Relaxed surfaces of YAlSe3 (P21/c)

Miller indices refer to the conventional cell with roughly a = 13.4 Å, b = 12.3 Å, c = 7.2 Å, beta = 108.3°. A slab's termination, or an adsorbate's site, needn't be the most stable one. Unless it was free, the lattice is the bulk crystal's, which may come from another functional.

A (100) slab (8 Al, 24 Se and 8 Y atoms), relaxed in r2SCAN with the first 16 atoms held:
40
Lattice="7.1464 0 0 0 12.0705 0 0 0 26.6031" pbc="T T F"
Se 5.665 1.922 11.493
Se 2.091 4.113 11.493
Se 1.951 0.064 11.708
Se 5.524 5.971 11.708
Se 2.752 8.258 11.959
Se 6.325 9.848 11.959
Al 4.993 8.028 12.712
Al 1.419 10.078 12.712
Al 5.727 1.992 13.891
Al 2.154 4.043 13.891
Se 0.821 2.222 14.644
Se 4.394 3.813 14.644
Se 1.622 6.1 14.895
Se 5.195 12.006 14.895
Se 5.055 7.958 15.11
Se 1.482 10.148 15.11
Se 0.851 2.041 8.427
Se 4.425 3.995 8.427
Se 4.616 8.211 8.538
Se 1.043 9.895 8.538
Se 0.799 6.373 8.73
Se 4.372 11.732 8.73
Al 6.768 8.24 9.59
Al 3.195 9.866 9.59
Y 3.222 1.954 9.903
Y 6.795 4.081 9.903
Y 3.356 6.039 9.865
Y 6.929 12.067 9.865
Y 0.217 0.003 16.739
Y 3.79 6.032 16.739
Y 0.352 7.989 16.7
Y 3.925 10.116 16.7
Al 3.952 2.205 17.013
Al 0.379 3.83 17.013
Se 2.774 0.338 17.873
Se 6.348 5.697 17.873
Se 6.104 2.176 18.065
Se 2.531 3.86 18.065
Se 2.722 8.076 18.176
Se 6.295 10.03 18.176

A (22-1) slab (24 Al, 72 Se and 24 Y atoms), relaxed in r2SCAN with the first 40 atoms held:
120
Lattice="16.237 0 0 -7.5018 16.5432 0 0 0 27.3168" pbc="T T F"
Se -3.066 9.929 11.777
Se 7.865 15.194 11.882
Se 1.061 2.057 12.279
Se -0.08 7.272 12.255
Se -4.699 13.342 12.263
Se -0.797 13.053 12.393
Y -0.321 10.139 12.547
Al 6.432 13.478 12.736
Se 3.26 5.275 12.839
Se 8.888 0.042 12.959
Se 2.356 10.964 12.957
Y 3.738 2.413 13.129
Y 1.848 13.698 13.223
Se -2.515 16.437 13.239
Al 10.518 5.706 13.277
Al -0.119 0.357 13.405
Se 6.483 3.168 13.388
Al -2.733 14.073 13.378
Se 5.444 8.727 13.48
Y 11.533 0.829 13.656
Y 5.937 5.836 13.661
Se 4.525 14.481 13.836
Se 10.988 3.498 13.929
Al 1.353 6.308 13.912
Al -3.535 9.136 13.938
Al 6.952 0.959 14.04
Se 12.483 6.772 14.078
Y 8.121 9.511 14.093
Y 13.732 4.253 14.188
Se 8.582 6.623 14.358
Se 7.612 12.245 14.359
Se 14.21 1.39 14.477
Al 3.536 9.731 14.581
Y 10.29 13.07 14.77
Se 10.766 10.155 14.924
Se 0.173 4.609 15.038
Se -1.57 9.866 15.054
Se -6.189 15.937 15.062
Se 2.104 8.014 15.435
Se -3.203 13.279 15.54
Se 8.941 5.686 7.578
Se 3.463 11.566 7.738
Se 5.408 14.857 7.946
Se 7.168 9.484 8.072
Se 11.076 8.891 8.232
Se 15.134 1.253 8.646
Se 11.493 2.968 8.561
Y 11.439 5.907 8.653
Se -2.018 6.971 8.764
Se -2.875 12.627 8.827
Se 9.458 12.47 8.901
Se -5.506 15.743 9.026
Y -2.761 9.692 9.144
Al 9.147 10.047 9.124
Y 7.88 14.902 9.109
Se -0.398 16.324 9.058
Se 1.148 4.725 9.234
Al 2.37 10.238 9.21
Al 4.326 13.247 9.204
Y 1.369 1.834 9.598
Se 0.086 10.639 9.638
Y -0.388 13.539 9.709
Al 13.33 2.294 9.845
Al 8.332 5.335 9.75
Al -4.88 13.557 9.793
Y 9.879 0.719 9.928
Al 6.328 1.756 9.951
Se 4.19 2.707 10.085
Y 3.604 5.631 10.138
Se 3.385 8.369 10.082
Se 8.247 2.959 10.335
Se 2.336 14.237 10.289
Al -0.719 5.786 10.374
Y 6.167 9.257 10.529
Se 6.315 6.243 10.706
Se 5.805 12.195 10.83
Se 10.167 6.244 11.029
Se 12.368 0.513 11.113
Se 14.088 4.104 11.35
Se 8.795 9.621 11.49
Se 1.173 13.588 15.826
Se 3.383 2.561 15.966
Se 5.102 6.152 16.204
Se 7.304 0.421 16.288
Se 4.163 11.013 16.487
Se 11.155 0.423 16.611
Y 3.801 13.952 16.788
Al 1.952 0.879 16.943
Se 9.223 3.706 16.981
Se 7.632 8.972 17.028
Y 13.866 1.034 17.179
Se 13.28 3.958 17.232
Se 6.583 14.84 17.235
Al 11.142 4.91 17.366
Y 7.591 5.947 17.389
Al 4.141 4.372 17.472
Al -1.389 9.651 17.524
Al 9.138 1.331 17.567
Y 10.357 9.67 17.608
Y -0.136 4.831 17.719
Se 9.882 12.57 17.679
Se 0.085 1.94 18.083
Al 5.643 9.962 18.113
Al 7.598 12.97 18.107
Y 2.089 8.307 18.208
Al 0.822 13.161 18.193
Y -3.508 13.516 18.173
Se 10.367 6.884 18.259
Se -0.763 7.465 18.291
Se 0.51 10.738 18.416
Se -3.394 10.581 18.49
Se -4.25 16.237 18.553
Y 6.031 0.758 18.664
Se 2.336 5.412 18.671
Se 5.977 3.697 18.756
Se -1.107 14.318 19.085
Se 2.8 13.724 19.244
Se 4.561 8.352 19.371
Se 6.506 11.643 19.579
Se 8.529 0.979 19.739
